Relaxed point defects in LuSbSnO6 (Pna21)

Each is one defect in a periodic cell, named by the atoms that it adds and removes. Nearby atoms may have rearranged, and its site needn't be the most stable one. Unless it was free, the lattice is the bulk crystal's, which may come from another functional.

One interstitial H atom (HLu8O48Sb8Sn8, charge +1), loosely relaxed in r2SCAN:
73
Lattice="0 5.2375 -7.4431 0 -5.2375 -7.4431 -11.1418 0 0" pbc="T T T"
O -9.886 1.02 -13.053
Lu -6.073 0.203 -13.006
O -1.593 0.433 -12.968
O -2.239 -2.004 -11.69
O -7.81 -0.612 -11.691
O -5.331 -1.354 -11.472
O -10.901 -1.271 -11.477
Sn -9.531 0.275 -11.204
Sn -3.953 2.345 -11.202
Sb -7.103 -2.344 -11.114
Sb -1.525 -0.269 -11.112
O -5.848 1.341 -10.829
O -0.273 1.28 -10.82
O -8.823 2.111 -10.665
O -3.245 0.512 -10.65
Lu -10.633 -2.4 -9.308
O -6.832 -1.584 -9.304
O -1.251 -1.009 -9.316
Lu -5.012 -0.227 -9.333
Lu -10.637 2.869 -9.333
O -6.84 3.647 -9.339
O -3.966 -2.189 -9.238
O -9.539 -0.422 -9.237
O -3.982 3.031 -9.248
O -3.316 -4.637 -7.989
O -8.901 -3.211 -7.967
O -3.366 0.595 -7.97
O -8.904 2.003 -8.002
H -7.396 -0.014 -7.855
O -0.23 -3.963 -7.771
O -5.775 -3.944 -7.777
O -5.857 1.311 -7.771
O -0.304 1.303 -7.786
Sn -7.134 -2.457 -7.489
Sn -1.654 -0.279 -7.467
Sn -7.193 2.908 -7.472
Sn -1.604 4.962 -7.472
Sb -9.615 -4.962 -7.397
Sb -4.022 -2.914 -7.392
Sb -9.738 0.334 -7.423
Sb -4.044 2.342 -7.395
O -5.315 -1.378 -7.084
O -10.87 -1.26 -7.091
O -7.842 -0.428 -7.073
O -5.302 3.872 -7.098
O -10.861 3.958 -7.104
O -2.316 -2.118 -6.924
O -2.331 3.131 -6.927
O -7.888 4.74 -6.929
O -4.314 -3.652 -5.606
Lu -0.512 -2.846 -5.576
O -9.883 1.028 -5.621
O -4.304 1.605 -5.602
Lu -0.539 2.416 -5.569
O -7.172 -3.069 -5.541
Lu -6.021 0.234 -5.529
O -1.599 0.441 -5.534
O -7.16 2.178 -5.526
O -7.835 -0.639 -4.357
O -2.241 -2.006 -4.261
O -10.903 -1.266 -4.051
O -5.334 -1.351 -4.04
Sn -9.525 0.271 -3.76
Sb -7.105 -2.347 -3.683
Sb -1.532 -0.271 -3.678
Sn -3.948 2.348 -3.741
O -5.85 1.342 -3.368
O -0.273 1.277 -3.387
O -3.259 0.504 -3.222
O -8.815 2.1 -3.204
O -1.259 -1.012 -1.889
Lu -5.04 -0.242 -1.866
O -9.53 -0.427 -1.813

One interstitial H atom (HLu8O48Sb8Sn8, charge -1), loosely relaxed in r2SCAN:
73
Lattice="0 5.2375 -7.4431 0 -5.2375 -7.4431 -11.1418 0 0" pbc="T T T"
Lu -6.12 0.221 -13.038
O -1.612 0.458 -12.987
O -9.903 1 -13.024
O -2.266 -1.986 -11.747
O -7.84 -0.619 -11.703
O -10.922 -1.266 -11.478
O -5.346 -1.339 -11.516
Sn -3.978 2.351 -11.219
Sb -7.107 -2.354 -11.133
Sb -1.552 -0.259 -11.141
Sn -9.546 0.261 -11.142
O -0.288 1.277 -10.793
O -5.875 1.356 -10.827
O -3.281 0.519 -10.678
O -8.827 2.112 -10.642
O -6.793 -1.625 -9.36
O -1.337 -1.013 -9.374
Lu -10.679 -2.368 -9.278
O -3.981 -2.194 -9.272
Lu -5.066 -0.22 -9.305
O -3.964 3.093 -9.281
O -6.843 3.651 -9.342
O -9.556 -0.456 -9.186
Lu -10.604 2.787 -9.232
O -3.335 -4.645 -7.996
O -3.327 0.648 -8.014
O -8.912 -3.194 -7.935
O -8.911 1.938 -7.938
O -0.237 -3.987 -7.773
O -5.831 -3.877 -7.783
O -5.751 1.408 -7.818
O -0.202 1.233 -7.696
Sn -7.178 -2.286 -7.482
Sn -1.645 -0.264 -7.497
Sn -7.208 2.86 -7.498
Sn -1.604 4.967 -7.488
Sb -9.607 -4.952 -7.384
Sb -4.056 -2.913 -7.411
Sb -4.035 2.384 -7.423
O -11.103 -1.363 -7.236
O -7.56 -0.313 -7.159
Sb -9.549 0.138 -7.219
O -5.235 -1.345 -7.106
O -5.306 3.92 -7.116
O -10.862 3.964 -7.09
O -2.311 3.139 -6.958
O -2.382 -2.111 -6.923
O -7.893 4.714 -6.941
H -9.327 -1.097 -6.062
O -4.347 -3.662 -5.617
Lu -0.517 -2.818 -5.607
Lu -6.037 0.233 -5.609
O -4.292 1.624 -5.632
Lu -0.52 2.395 -5.586
O -7.183 -3.031 -5.544
O -1.601 0.428 -5.518
O -9.849 1.201 -5.531
O -7.141 2.187 -5.542
O -2.251 -2.017 -4.266
O -7.807 -0.581 -4.285
O -10.916 -1.255 -4.059
O -5.343 -1.344 -4.064
Sn -3.963 2.357 -3.769
Sb -7.121 -2.324 -3.692
Sb -1.537 -0.285 -3.669
Sn -9.544 0.287 -3.747
O -5.836 1.342 -3.397
O -0.308 1.275 -3.343
O -3.261 0.51 -3.221
O -8.799 2.096 -3.15
O -1.248 -1.047 -1.885
Lu -5.073 -0.211 -1.875
O -9.543 -0.445 -1.796
